Relaxed point defects in SbCd2BiO6 (P21)

Each is one defect in a periodic cell, named by the atoms that it adds and removes. Nearby atoms may have rearranged, and its site needn't be the most stable one. Unless it was free, the lattice is the bulk crystal's, which may come from another functional.

One interstitial Sb atom (Bi8Cd16O48Sb9, charge +5), loosely relaxed in r2SCAN:
81
Lattice="-11.115 0 0.0264 -5.5102 5.8528 -8.1793 -5.5102 -5.8528 -8.1793" pbc="T T T"
Cd -17.51 -0.562 -14.928
O -19.507 1.077 -14.584
Cd -12.478 0.009 -14.258
O -10.507 -1.149 -14.151
O -16.767 1.432 -13.899
O -16.214 -1.514 -13.423
Sb -18.495 1.495 -12.947
Cd -12.524 -2.776 -12.451
O -14.658 2.356 -12.433
Cd -9.917 -0.261 -12.278
O -9.272 1.975 -12.34
Cd -15.229 0.119 -12.188
O -12.961 -0.547 -12.136
O -18.722 -0.324 -12.121
O -17.507 1.76 -11.222
O -17.263 -3.639 -10.598
O -11.755 1.71 -10.606
Cd -15.251 -2.921 -10.503
O -10.736 -0.918 -10.378
O -16.399 -0.831 -10.444
Cd -9.867 -2.963 -10.328
Sb -12.53 -0.08 -10.27
Cd -9.813 2.825 -10.275
Cd -14.966 2.995 -10.308
Sb -7.03 -0.01 -10.201
O -14.268 0.889 -9.96
O -13.483 -1.76 -9.774
O -7.756 4.553 -9.76
O -13.86 -4.636 -9.715
O -8.532 1.131 -9.667
O -8.466 -4.482 -9.6
O -8.113 -1.505 -9.53
O -13.367 4.392 -9.44
O -11.581 -5.247 -8.543
Bi -9.419 5.549 -8.492
Bi -15.259 -0.297 -8.363
O -6.259 0.432 -8.385
O -6.238 -5.307 -8.294
Bi -9.697 -0.37 -8.252
O -12.132 0.083 -8.296
Bi -12.818 -3.268 -8.203
O -15.784 3.286 -8.182
Bi -15.205 5.524 -8.25
Bi -7.077 -3.121 -7.97
Bi -12.533 2.378 -8.05
Bi -7.056 2.619 -7.989
O -10.437 3.335 -7.959
O -10.513 -2.575 -7.866
O -15.24 -2.77 -7.817
O -8.6 -4.37 -6.833
O -14.368 1.229 -6.792
O -8.614 1.351 -6.844
O -8.288 -1.71 -6.559
O -13.533 3.794 -6.526
O -8.155 3.978 -6.503
Sb -15.285 2.909 -6.214
Sb -9.787 -2.96 -6.058
O -5.961 2.063 -6.062
Sb -9.747 2.831 -6.108
Cd -12.56 -0.203 -6.037
Cd -6.858 -0.038 -5.955
O -11.441 1.787 -6.041
O -5.972 -3.742 -5.858
Sb -4.204 -2.927 -5.921
O -4.849 -1.143 -5.56
O -13.35 -2.435 -5.517
O -10.763 -1.438 -5.252
O -3.674 2.653 -4.358
Cd -12.544 3.036 -4.351
O -9.103 2.219 -4.344
Cd -9.575 0.089 -4.166
Cd -7.001 -2.865 -4.078
Cd -4.147 0.359 -4.04
O -7.485 -0.677 -3.871
O -13.029 0.135 -3.852
Cd -12.123 -1.933 -3.476
O -5.965 1.55 -3.012
O -5.036 -0.92 -2.272
O -10.669 -0.586 -2.266
Sb -6.835 0.004 -2.132
Sb -12.412 0.445 -2.005

One interstitial Sb atom (Bi8Cd16O48Sb9, charge +3), loosely relaxed in r2SCAN:
81
Lattice="-11.115 0 0.0264 -5.5102 5.8528 -8.1793 -5.5102 -5.8528 -8.1793" pbc="T T T"
Cd -17.944 -0.042 -14.253
Cd -12.349 0.022 -14.267
O -15.941 -1.127 -13.88
O -10.631 -1.506 -13.702
O -14.638 2.366 -12.444
O -9.077 2.807 -12.401
Cd -15.124 0.161 -12.26
O -18.398 -0.636 -12.182
Sb -9.96 1.047 -12.188
O -12.959 -0.507 -12.056
Cd -9.313 -1.538 -11.849
O -11.396 1.635 -10.923
O -17.249 1.819 -10.848
O -17.194 -3.944 -10.559
O -16.202 -0.792 -10.49
Cd -15.18 -2.887 -10.353
Sb -18.009 0.066 -10.394
Cd -15.315 2.948 -10.381
O -10.823 -1.152 -10.288
O -8.73 1.014 -10.286
Sb -12.467 -0.057 -10.21
Cd -9.477 3.149 -10.117
Cd -10.163 -3.34 -9.887
O -13.966 1.171 -9.855
O -8.014 -1.572 -9.831
O -8.48 -4.675 -9.647
O -13.472 4.315 -9.591
O -13.61 -1.483 -9.451
O -7.799 4.423 -9.432
O -6.53 0.289 -8.493
O -11.74 -5.394 -8.411
Bi -9.572 -0.322 -8.387
Bi -15.27 -0.218 -8.415
O -11.752 0.382 -8.378
Bi -15.119 5.571 -8.353
O -6.204 -5.358 -8.273
Bi -7.078 -3.138 -8.327
Bi -12.521 2.643 -8.095
O -15.887 3.259 -8.132
Bi -9.579 5.567 -8.094
O -15.945 -2.486 -8.003
Bi -6.948 2.57 -8.035
O -10.233 3.28 -8.014
Bi -12.656 -3.206 -7.878
O -10.388 -2.443 -7.892
O -14.111 1.369 -6.963
O -8.664 -4.458 -6.769
O -8.715 1.323 -6.783
O -14.289 -4.328 -6.661
O -8.129 -1.839 -6.583
O -13.662 4.013 -6.64
O -13.583 -1.758 -6.456
O -7.95 3.914 -6.452
Sb -15.239 2.828 -6.266
Sb -4.192 -2.672 -6.171
O -5.846 1.848 -6.159
Sb -9.711 -2.898 -6.051
Sb -9.672 2.928 -6.121
Cd -6.985 -0.049 -6.005
Cd -12.409 0.062 -6.01
O -11.481 -3.845 -5.929
O -11.46 2.081 -5.945
O -4.997 -1.007 -5.647
O -5.704 -3.833 -5.486
O -10.65 -1.295 -5.318
O -3.459 2.31 -4.475
Cd -6.91 3.12 -4.404
O -9.16 2.41 -4.288
Cd -12.389 -2.546 -4.207
Cd -12.36 2.981 -4.166
Cd -7.059 -2.691 -4.036
Cd -9.668 0.214 -4.006
Cd -4.152 0.208 -3.993
O -7.572 -0.564 -3.885
O -13.041 -0.338 -3.795
O -6.079 1.594 -2.989
O -5.171 -0.894 -2.297
O -10.675 -0.76 -2.206
Sb -6.912 0.013 -2.109
Sb -12.451 0.105 -1.978
O -8.508 1.115 -1.607

One interstitial Sb atom (Bi8Cd16O48Sb9, charge +4, atomic moments summing to 0.8 μB), loosely relaxed in r2SCAN:
81
Lattice="-11.115 0 0.0264 -5.5102 5.8528 -8.1793 -5.5102 -5.8528 -8.1793" pbc="T T T"
Cd -17.565 -0.514 -14.804
O -19.556 1.152 -14.525
Cd -12.497 0.005 -14.232
O -10.517 -1.142 -14.061
O -16.792 1.5 -13.981
O -16.213 -1.512 -13.382
Sb -18.476 1.72 -12.945
O -14.612 2.337 -12.463
Cd -12.528 -2.772 -12.409
O -9.324 2.204 -12.393
Cd -9.841 -0.107 -12.295
O -12.992 -0.555 -12.111
O -18.655 -0.125 -12.134
Cd -15.246 0.131 -12.124
O -17.079 1.663 -10.937
O -17.273 -3.737 -10.619
O -11.724 1.708 -10.624
Cd -15.241 -2.97 -10.445
Cd -9.826 -2.935 -10.374
O -16.342 -0.937 -10.379
O -10.69 -0.894 -10.444
Sb -12.49 -0.081 -10.262
Cd -9.792 2.848 -10.26
Cd -15.025 2.895 -10.29
Sb -6.916 0.034 -10.196
O -14.22 0.86 -9.903
O -13.902 -4.705 -9.747
O -8.535 -4.563 -9.673
O -13.413 -1.769 -9.728
O -8.447 1.185 -9.696
O -7.783 4.477 -9.705
O -8.053 -1.471 -9.623
O -13.419 4.345 -9.473
O -11.635 -5.317 -8.511
Bi -9.469 5.545 -8.457
O -6.282 -5.343 -8.303
Bi -9.631 -0.355 -8.305
Bi -15.243 -0.348 -8.305
O -12.027 0.125 -8.308
O -6.232 0.376 -8.32
Bi -15.194 5.519 -8.284
Bi -12.722 -3.26 -8.167
O -15.81 3.302 -8.139
Bi -7.024 -3.149 -8.016
Bi -12.546 2.394 -8.05
Bi -7.04 2.616 -7.984
O -15.561 -2.812 -7.949
O -10.538 -2.572 -7.895
O -10.449 3.322 -7.938
O -8.626 -4.394 -6.871
O -14.369 1.266 -6.79
O -8.645 1.342 -6.843
O -8.299 -1.714 -6.604
O -13.553 3.823 -6.527
O -8.172 3.974 -6.505
Sb -15.294 2.93 -6.182
Sb -9.764 -2.967 -6.071
Sb -9.76 2.829 -6.09
Sb -4.255 -2.903 -6.048
O -13.473 -2.244 -6.008
Cd -12.548 -0.182 -6.034
Cd -6.894 -0.028 -5.97
O -11.462 1.801 -5.999
O -5.965 2.078 -6.009
O -6.021 -3.739 -5.891
O -4.922 -1.126 -5.634
O -10.766 -1.474 -5.233
O -9.108 2.211 -4.328
O -3.628 2.609 -4.35
Cd -12.525 3.044 -4.318
Cd -6.98 -2.85 -4.067
Cd -9.598 0.078 -4.131
Cd -4.179 0.317 -4.052
O -7.497 -0.673 -3.885
O -13.066 -0.036 -3.838
Cd -12.068 -2.044 -3.406
O -5.975 1.553 -2.963
O -5.075 -0.934 -2.278
O -10.699 -0.634 -2.25
Sb -6.863 -0.022 -2.132
Sb -12.465 0.369 -2.01

O in place of one Cd atom (Bi8Cd15O49Sb8, charge +2), loosely relaxed in r2SCAN:
80
Lattice="-11.115 0 0.0264 -5.5102 5.8528 -8.1793 -5.5102 -5.8528 -8.1793" pbc="T T T"
Cd -12.429 0.036 -14.147
O -18.837 -0.432 -13.584
O -16.107 -1.469 -13.45
O -10.606 -1.282 -13.513
O -9.08 2.437 -12.587
O -14.601 2.362 -12.48
Cd -12.427 -2.696 -12.437
Cd -15.322 0.191 -12.302
O -18.8 -0.805 -12.083
Cd -9.786 0.312 -12.143
O -13.112 -0.583 -11.964
O -17.039 1.566 -11.081
O -11.493 1.598 -10.914
Cd -9.767 -2.965 -10.412
Cd -15.177 -2.902 -10.391
O -16.182 -0.913 -10.394
O -10.649 -0.931 -10.401
Cd -9.649 2.957 -10.375
Sb -17.925 0.029 -10.27
Cd -15.185 2.861 -10.335
Sb -12.414 -0.052 -10.212
O -8.484 1.064 -9.995
O -14.027 1.011 -9.764
O -7.876 -1.518 -9.667
O -13.425 4.386 -9.479
O -8.033 4.366 -9.457
O -13.256 -1.811 -9.386
O -11.814 -5.036 -8.596
Bi -9.519 -0.277 -8.415
O -11.782 0.429 -8.359
O -6.236 0.438 -8.418
Bi -15.125 5.562 -8.403
O -6.286 -5.485 -8.324
Bi -9.667 5.577 -8.33
Bi -15.226 -0.246 -8.237
Bi -7.028 -3.245 -8.073
O -10.472 -2.475 -8.005
O -15.954 -2.417 -8.015
Bi -12.409 2.543 -7.987
Bi -6.914 2.69 -7.954
O -10.234 3.273 -7.988
O -15.685 3.372 -7.888
Bi -12.484 -3.21 -7.782
O -14.218 -4.235 -7.083
O -8.541 1.414 -6.909
O -8.684 -4.416 -6.813
O -8.158 -1.775 -6.666
O -14.085 1.533 -6.714
O -13.551 -1.797 -6.533
O -7.996 3.999 -6.453
Sb -4.193 -2.811 -6.173
Sb -9.717 -2.863 -6.067
Sb -9.641 2.906 -6.073
O -13.457 4.186 -6.112
O -11.466 -3.815 -5.961
O -5.93 -3.765 -5.958
O -11.371 1.905 -6.009
O -5.857 1.998 -6.012
Sb -4.135 2.975 -5.998
Cd -12.445 0.005 -5.87
Cd -6.94 0.002 -5.936
O -4.927 -1.074 -5.62
O -10.615 -1.272 -5.333
O -9.013 2.25 -4.329
O -3.466 2.371 -4.262
Cd -12.49 -2.764 -4.207
Cd -12.309 2.997 -4.205
Cd -6.943 -2.832 -4.12
Cd -4.165 0.215 -3.957
O -7.542 -0.705 -3.908
Cd -9.748 0.155 -3.876
O -13.133 -0.604 -3.788
O -5.99 1.547 -3.057
O -11.542 1.567 -2.706
O -5.201 -0.906 -2.158
Sb -6.952 0.06 -2.19
O -10.778 -1.034 -2.109
Sb -1.397 -0.012 -2.033
O -8.657 1.014 -1.847
O -3.03 1.102 -1.6

O in place of one Cd atom (Bi8Cd15O49Sb8, charge -2), loosely relaxed in r2SCAN:
80
Lattice="-11.115 0 0.0264 -5.5102 5.8528 -8.1793 -5.5102 -5.8528 -8.1793" pbc="T T T"
O -19.244 -0.584 -14.637
Cd -12.406 -0.018 -14.216
O -16.038 -1.398 -13.497
O -10.614 -1.418 -13.527
Cd -9.278 0.107 -12.651
O -9.076 2.341 -12.525
O -14.653 2.471 -12.453
Cd -12.397 -2.657 -12.414
Cd -17.839 -2.609 -12.42
Cd -15.365 0.277 -12.255
O -13.063 -0.415 -12.093
O -18.467 -0.541 -11.92
O -17.043 1.681 -10.841
O -11.673 1.863 -10.667
O -10.616 -0.783 -10.478
Cd -15.213 -2.916 -10.391
Cd -9.69 -2.877 -10.383
O -16.167 -0.898 -10.364
Cd -9.663 2.867 -10.408
Sb -12.422 0.048 -10.3
Cd -15.211 2.958 -10.283
Sb -17.939 0.026 -10.167
O -14.074 1.103 -9.815
O -8.398 1.161 -9.711
O -13.442 -1.54 -9.621
O -7.942 4.256 -9.59
O -7.912 -1.513 -9.464
O -13.438 4.397 -9.456
O -11.683 -5.322 -8.482
Bi -15.073 -0.309 -8.35
O -11.869 0.351 -8.356
O -6.379 -5.544 -8.338
Bi -9.612 -0.303 -8.347
O -6.186 0.389 -8.323
Bi -9.62 5.539 -8.329
Bi -15.058 5.62 -8.269
Bi -12.431 2.554 -8.091
Bi -7.048 -3.252 -8.037
O -10.23 -2.546 -8.031
Bi -6.964 2.599 -8.027
O -10.264 3.233 -7.984
O -16.068 -2.405 -7.917
O -15.733 3.332 -7.907
Bi -12.544 -3.317 -7.839
O -14.387 -4.283 -6.925
O -8.572 1.379 -6.824
O -8.737 -4.487 -6.736
O -14.17 1.342 -6.747
O -7.995 -1.894 -6.493
O -13.73 -1.769 -6.466
O -7.991 3.941 -6.47
O -13.485 3.822 -6.289
Sb -9.708 -2.853 -6.092
Sb -4.251 -2.82 -6.09
Sb -4.15 2.829 -6.058
Sb -9.65 2.898 -6.06
Cd -6.906 -0.032 -5.963
O -5.879 1.919 -5.953
O -5.942 -3.856 -5.901
O -11.479 -3.709 -5.882
Cd -12.456 -0.021 -5.93
O -11.378 1.924 -5.939
O -10.48 -1.104 -5.592
O -5.125 -1.277 -5.257
O -9 2.299 -4.284
O -3.463 2.369 -4.269
Cd -6.945 -2.732 -4.164
Cd -12.526 -2.801 -4.116
Cd -9.736 0.192 -3.944
Cd -4.142 0.224 -3.898
O -13.103 -0.587 -3.844
O -7.58 -0.563 -3.839
O -5.952 1.63 -2.914
O -11.604 1.663 -2.694
O -10.766 -0.955 -2.305
O -5.178 -0.963 -2.203
Sb -6.885 0.07 -2.11
Sb -12.489 -0.014 -2.045
O -3.068 1.029 -1.694
O -8.48 1.155 -1.634

O in place of one Cd atom (Bi8Cd15O49Sb8, charge -4), loosely relaxed in r2SCAN:
80
Lattice="-11.115 0 0.0264 -5.5102 5.8528 -8.1793 -5.5102 -5.8528 -8.1793" pbc="T T T"
Cd -12.387 -0.021 -14.274
O -10.585 -1.332 -13.593
O -16.072 -1.376 -13.483
Cd -17.926 -2.577 -12.521
Cd -12.425 -2.62 -12.454
Cd -9.436 0.186 -12.422
O -14.604 2.382 -12.424
O -9.106 2.454 -12.328
Cd -15.379 0.247 -12.198
O -13.043 -0.432 -12.063
O -18.568 -0.563 -11.926
O -17.048 1.597 -10.881
O -11.649 1.782 -10.599
O -10.626 -0.813 -10.476
Cd -9.725 -2.88 -10.375
Cd -15.226 -2.965 -10.327
O -16.234 -0.989 -10.338
Cd -15.223 2.917 -10.261
Sb -17.976 -0.014 -10.172
Sb -12.442 -0.01 -10.227
Cd -9.669 2.913 -10.226
O -14.13 0.988 -9.793
O -8.439 -4.668 -9.725
O -8.44 1.111 -9.744
O -13.406 -1.636 -9.576
O -7.958 -1.544 -9.45
O -13.487 4.173 -9.533
O -11.097 -4.342 -9.426
O -8.077 4.426 -9.413
O -6.189 -5.47 -8.347
Bi -15.111 -0.381 -8.282
Bi -9.606 -0.295 -8.275
O -11.874 0.3 -8.3
O -6.199 0.363 -8.338
O -12.443 -5.814 -8.13
Bi -6.991 -3.25 -7.985
Bi -12.475 2.608 -8.025
Bi -6.931 2.588 -7.996
O -15.816 3.259 -7.972
Bi -14.661 5.483 -7.99
O -15.858 -2.604 -7.885
O -10.303 3.277 -7.938
O -10.353 -2.424 -7.844
Bi -12.442 -3.505 -7.75
O -8.666 -4.405 -6.785
O -8.607 1.378 -6.781
O -14.245 1.276 -6.707
O -14.371 -4.545 -6.452
O -8.04 -1.793 -6.495
O -13.65 3.943 -6.443
O -7.979 3.932 -6.415
O -13.663 -1.874 -6.335
O -5.907 1.992 -6.072
Sb -4.147 2.87 -6.103
Sb -4.2 -2.887 -5.982
Sb -9.675 -2.816 -6.003
Sb -9.67 2.925 -6.044
Cd -12.488 -0.031 -5.886
O -11.414 1.944 -5.916
O -11.369 -3.831 -5.798
O -5.955 -3.849 -5.804
Cd -7.011 0.069 -5.648
O -5.14 -1.274 -5.355
O -10.552 -1.144 -5.412
O -9.052 2.328 -4.267
O -3.534 2.424 -4.275
Cd -6.923 -2.806 -4.05
Cd -12.469 -2.702 -4.068
Cd -4.218 0.225 -3.959
O -13.258 -0.499 -3.775
Cd -9.823 0.202 -3.789
O -7.788 -0.817 -3.725
O -6.274 1.228 -3.614
O -11.564 1.597 -2.773
O -11.035 -1.204 -2.448
O -5.241 -0.952 -2.156
Sb -6.946 0.065 -2.106
Sb -1.382 0.003 -2.008
O -8.643 1 -1.695
Bi -4.277 -0.084 -0.218

O in place of one Cd atom (Bi8Cd15O49Sb8, charge +1, atomic moments summing to 0.9 μB), loosely relaxed in r2SCAN:
80
Lattice="-11.115 0 0.0264 -5.5102 5.8528 -8.1793 -5.5102 -5.8528 -8.1793" pbc="T T T"
Cd -12.416 0.038 -14.163
O -18.841 -0.437 -13.56
O -16.103 -1.476 -13.471
O -10.603 -1.285 -13.491
O -9.103 2.443 -12.552
O -14.608 2.379 -12.498
Cd -12.422 -2.67 -12.403
Cd -15.357 0.215 -12.347
O -18.799 -0.822 -12.069
Cd -9.79 0.314 -12.129
O -13.123 -0.51 -12.027
O -17.079 1.579 -11.084
O -11.501 1.63 -10.927
Cd -9.751 -2.962 -10.375
Cd -15.176 -2.895 -10.4
O -16.196 -0.893 -10.42
O -10.71 -0.932 -10.399
Cd -15.224 2.887 -10.369
Cd -9.631 2.952 -10.368
Sb -17.94 0.032 -10.254
Sb -12.463 0.006 -10.252
O -8.514 1.04 -10.007
O -7.883 -1.527 -9.658
O -14.025 1.131 -9.747
O -13.451 -1.574 -9.46
O -13.436 4.34 -9.538
O -7.968 4.334 -9.482
O -11.793 -5.278 -8.514
Bi -9.562 -0.307 -8.415
O -6.247 0.426 -8.418
O -11.801 0.458 -8.377
Bi -15.102 5.572 -8.381
O -6.246 -5.492 -8.329
Bi -15.17 -0.276 -8.289
Bi -9.642 5.555 -8.325
Bi -7.011 -3.239 -8.063
O -10.374 -2.512 -8.024
O -15.949 -2.418 -8.013
Bi -12.428 2.562 -7.998
O -10.222 3.257 -7.997
Bi -6.903 2.673 -7.947
O -15.71 3.373 -7.862
Bi -12.521 -3.324 -7.817
O -14.305 -4.308 -6.969
O -8.541 1.398 -6.895
O -8.671 -4.441 -6.814
O -14.065 1.555 -6.694
O -8.112 -1.799 -6.643
O -13.582 -1.825 -6.496
O -7.986 3.988 -6.452
Sb -4.203 -2.814 -6.152
Sb -9.707 -2.869 -6.098
Sb -9.63 2.892 -6.077
O -13.465 4.187 -6.098
O -11.443 -3.825 -5.96
O -5.951 -3.752 -5.953
Cd -6.922 -0.006 -5.962
O -11.358 1.894 -6
O -5.859 1.997 -5.971
Sb -4.14 2.973 -5.983
Cd -12.436 -0.021 -5.922
O -4.961 -1.097 -5.568
O -10.586 -1.25 -5.391
Cd -12.513 -2.765 -4.255
O -9 2.259 -4.319
O -3.479 2.373 -4.241
Cd -12.31 2.983 -4.215
Cd -6.955 -2.796 -4.133
Cd -4.145 0.213 -3.954
O -7.538 -0.656 -3.909
Cd -9.726 0.163 -3.898
O -13.097 -0.584 -3.805
O -5.999 1.59 -2.953
O -11.524 1.582 -2.703
O -5.167 -0.925 -2.211
Sb -6.924 0.033 -2.165
O -10.741 -1 -2.139
Sb -12.486 -0.015 -2.016
O -8.6 1.045 -1.779
O -3.005 1.083 -1.61

O in place of one Cd atom (Bi8Cd15O49Sb8, charge -1, atomic moments summing to 0.9 μB), loosely relaxed in r2SCAN:
80
Lattice="-11.115 0 0.0264 -5.5102 5.8528 -8.1793 -5.5102 -5.8528 -8.1793" pbc="T T T"
O -19.282 -0.601 -14.647
Cd -12.401 -0.003 -14.215
O -16.056 -1.399 -13.513
O -10.621 -1.415 -13.517
Cd -9.395 0.084 -12.479
O -9.093 2.301 -12.538
O -14.645 2.469 -12.469
Cd -17.834 -2.617 -12.415
Cd -12.406 -2.649 -12.406
Cd -15.359 0.272 -12.278
O -13.061 -0.408 -12.097
O -18.506 -0.561 -11.928
O -17.037 1.662 -10.894
O -11.655 1.856 -10.645
O -10.61 -0.787 -10.482
Cd -15.209 -2.909 -10.392
Cd -9.697 -2.9 -10.367
O -16.168 -0.898 -10.38
Cd -9.638 2.889 -10.412
Sb -12.423 0.04 -10.302
Cd -15.223 2.935 -10.306
Sb -17.934 0.025 -10.187
O -14.061 1.112 -9.815
O -8.387 1.165 -9.722
O -13.435 -1.551 -9.623
O -7.9 -1.517 -9.464
O -7.895 4.285 -9.544
O -13.447 4.389 -9.446
O -11.709 -5.329 -8.474
Bi -15.076 -0.296 -8.359
O -11.871 0.342 -8.351
O -6.19 -5.522 -8.337
Bi -9.602 -0.301 -8.339
O -6.171 0.398 -8.344
Bi -9.635 5.544 -8.313
Bi -15.064 5.605 -8.32
Bi -12.411 2.534 -8.104
Bi -7.059 -3.214 -8.035
O -10.242 -2.544 -8.043
Bi -6.987 2.597 -8.025
O -10.246 3.225 -7.996
O -16.103 -2.348 -7.895
O -15.741 3.393 -7.897
Bi -12.551 -3.313 -7.844
O -14.459 -4.276 -7.015
O -8.57 1.378 -6.818
O -8.742 -4.498 -6.747
O -14.172 1.371 -6.748
O -8.021 -1.869 -6.535
O -7.999 3.958 -6.478
O -13.724 -1.807 -6.442
O -13.515 3.873 -6.31
Sb -9.714 -2.863 -6.103
Sb -4.269 -2.829 -6.088
Sb -9.651 2.901 -6.062
Cd -6.891 -0.041 -5.955
O -11.391 1.934 -5.95
O -5.894 1.923 -5.953
Sb -4.173 2.829 -6.044
O -5.971 -3.833 -5.887
O -11.472 -3.741 -5.91
Cd -12.467 -0.027 -5.929
O -10.494 -1.117 -5.594
O -5.117 -1.276 -5.236
O -9.001 2.307 -4.286
O -3.455 2.369 -4.261
Cd -12.546 -2.838 -4.167
Cd -6.947 -2.739 -4.139
Cd -9.737 0.195 -3.967
Cd -4.105 0.213 -3.893
O -13.063 -0.615 -3.826
O -7.58 -0.565 -3.833
O -5.975 1.636 -2.892
O -11.567 1.644 -2.722
O -10.696 -0.931 -2.246
O -5.159 -0.949 -2.205
Sb -6.884 0.058 -2.104
Sb -12.453 -0.01 -2.042
O -3.004 1.041 -1.641
O -8.522 1.127 -1.618

O in place of one Bi atom (Bi7Cd16O49Sb8, charge -1), loosely relaxed in r2SCAN:
80
Lattice="-11.115 0 0.0264 -5.5102 5.8528 -8.1793 -5.5102 -5.8528 -8.1793" pbc="T T T"
Cd -17.815 -0.092 -14.238
Cd -12.333 -0.034 -14.226
O -10.519 -1.281 -13.529
O -16.121 -1.342 -13.449
O -14.497 2.309 -12.642
Cd -12.456 -2.716 -12.394
O -9.099 2.526 -12.425
Cd -17.957 -2.7 -12.317
O -18.6 -0.497 -12.074
O -13.007 -0.488 -12.074
Cd -15.194 0.193 -12.118
Cd -9.644 0.313 -12.133
O -17.022 1.642 -11.012
O -11.509 1.69 -10.828
O -17.368 -4.033 -10.538
Cd -15.2 -2.931 -10.381
Cd -9.737 -2.949 -10.356
O -16.249 -0.951 -10.397
O -10.659 -0.89 -10.421
Cd -15.236 2.933 -10.447
Sb -17.972 0.043 -10.288
Sb -12.429 0.035 -10.259
Cd -9.65 3.112 -10.141
O -14.115 1.066 -9.875
O -8.498 1.106 -9.895
O -13.502 4.228 -9.668
O -13.463 -1.538 -9.581
O -7.914 -1.538 -9.6
O -7.669 4.124 -9.636
O -8.566 -4.738 -9.378
O -12.1 -5.575 -8.371
Bi -9.578 -0.278 -8.401
O -6.246 0.375 -8.411
O -6.185 -5.504 -8.278
Bi -15.134 -0.302 -8.323
O -11.852 0.363 -8.336
Bi -14.999 5.524 -8.342
O -9.251 -5.245 -8.19
Bi -6.815 -3.184 -8.168
Bi -12.541 -3.347 -8.024
O -15.765 -2.62 -8.037
O -10.374 -2.525 -8.014
Bi -12.492 2.616 -8.004
Bi -6.974 2.653 -7.961
O -15.897 3.313 -7.93
O -10.346 3.271 -7.938
O -8.677 -4.584 -6.997
O -8.706 1.332 -6.768
O -14.233 1.367 -6.753
O -14.236 -4.508 -6.698
O -8.134 -1.862 -6.633
O -13.61 3.985 -6.501
O -13.553 -1.905 -6.445
O -7.971 3.907 -6.351
Sb -9.748 -2.868 -6.142
Sb -4.129 -2.906 -6.094
Sb -4.134 2.942 -6.059
Sb -9.71 2.956 -6.096
O -11.442 -3.88 -5.981
Cd -12.471 -0.009 -5.981
Cd -6.936 -0.033 -6.049
O -5.912 -3.788 -5.902
O -11.48 1.995 -5.87
O -5.844 1.95 -5.862
O -4.987 -1.165 -5.708
O -10.68 -1.331 -5.324
O -9.144 2.347 -4.286
O -3.493 2.372 -4.251
Cd -12.517 -2.674 -4.177
Cd -6.827 -2.672 -4.101
Cd -4.193 0.194 -4.124
Cd -9.683 0.192 -4.007
O -7.586 -0.509 -3.947
O -13.128 -0.368 -3.766
O -6.076 1.712 -2.675
O -5.318 -1.024 -2.636
O -10.682 -0.851 -2.259
Sb -6.907 -0.01 -2.123
Sb -1.342 -0.051 -1.959
O -8.628 1.023 -1.766

O in place of one Bi atom (Bi7Cd16O49Sb8, charge -3), loosely relaxed in r2SCAN:
80
Lattice="-11.115 0 0.0264 -5.5102 5.8528 -8.1793 -5.5102 -5.8528 -8.1793" pbc="T T T"
Cd -17.82 -0.108 -14.236
Cd -12.46 0.023 -14.213
O -10.541 -1.25 -13.571
O -16.122 -1.323 -13.436
O -14.549 2.393 -12.464
Cd -12.483 -2.68 -12.407
O -9.112 2.533 -12.391
Cd -17.972 -2.755 -12.287
O -18.624 -0.537 -12.05
Cd -15.236 0.216 -12.064
Cd -9.674 0.31 -12.094
O -13.047 -0.482 -12.037
O -17.046 1.583 -10.973
O -11.504 1.632 -10.769
O -16.284 -0.991 -10.361
O -10.697 -0.926 -10.401
Cd -15.206 -2.959 -10.329
Cd -9.878 -2.976 -10.344
Sb -18.013 -0.005 -10.251
Cd -15.246 2.878 -10.324
Sb -12.457 -0.001 -10.208
Cd -9.632 3.17 -10.107
O -8.525 1.091 -9.881
O -8.122 -4.565 -9.822
O -14.129 1.021 -9.82
O -7.98 -1.551 -9.573
O -7.651 4.138 -9.613
O -13.52 4.216 -9.558
O -13.476 -1.579 -9.537
O -12.018 -5.583 -8.361
O -6.28 0.342 -8.371
O -6.137 -5.48 -8.311
Bi -9.576 -0.327 -8.343
O -11.871 0.317 -8.292
Bi -15.194 -0.372 -8.232
Bi -15.054 5.518 -8.241
Bi -12.511 -3.379 -8.013
Bi -7.029 -3.245 -7.979
O -15.773 -2.626 -7.967
O -10.355 -2.537 -7.965
Bi -12.502 2.601 -7.975
Bi -6.981 2.624 -7.956
O -15.889 3.254 -7.903
O -10.343 3.291 -7.928
O -8.562 -4.392 -6.798
O -8.692 1.362 -6.763
O -14.225 1.353 -6.725
O -14.234 -4.523 -6.635
O -8.134 -1.753 -6.6
O -13.589 3.95 -6.453
O -13.525 -1.942 -6.432
O -7.968 3.919 -6.367
Sb -9.685 -2.923 -6.08
Sb -4.121 -2.891 -6.069
Sb -9.713 2.975 -6.081
Cd -12.459 -0.042 -5.974
Sb -4.136 2.93 -6.032
O -11.407 -3.919 -5.915
Cd -6.938 -0.007 -5.899
O -11.465 1.986 -5.889
O -5.87 1.968 -5.855
O -5.919 -3.735 -5.832
O -4.904 -1.081 -5.722
O -10.647 -1.341 -5.362
O -9.111 2.409 -4.289
Cd -12.488 -2.754 -4.188
O -3.524 2.394 -4.24
Cd -6.884 -2.688 -3.977
Cd -4.119 0.114 -3.987
Cd -9.832 0.262 -3.991
O -7.76 -0.47 -3.883
O -13.04 -0.542 -3.817
O -11.455 1.548 -2.783
O -5.552 -1.218 -2.736
O -6.302 1.737 -2.655
O -10.624 -0.976 -2.173
Sb -6.994 -0.031 -2.086
Sb -12.355 -0.089 -2.004
O -3.96 0.708 -1.774
O -8.674 1.013 -1.594
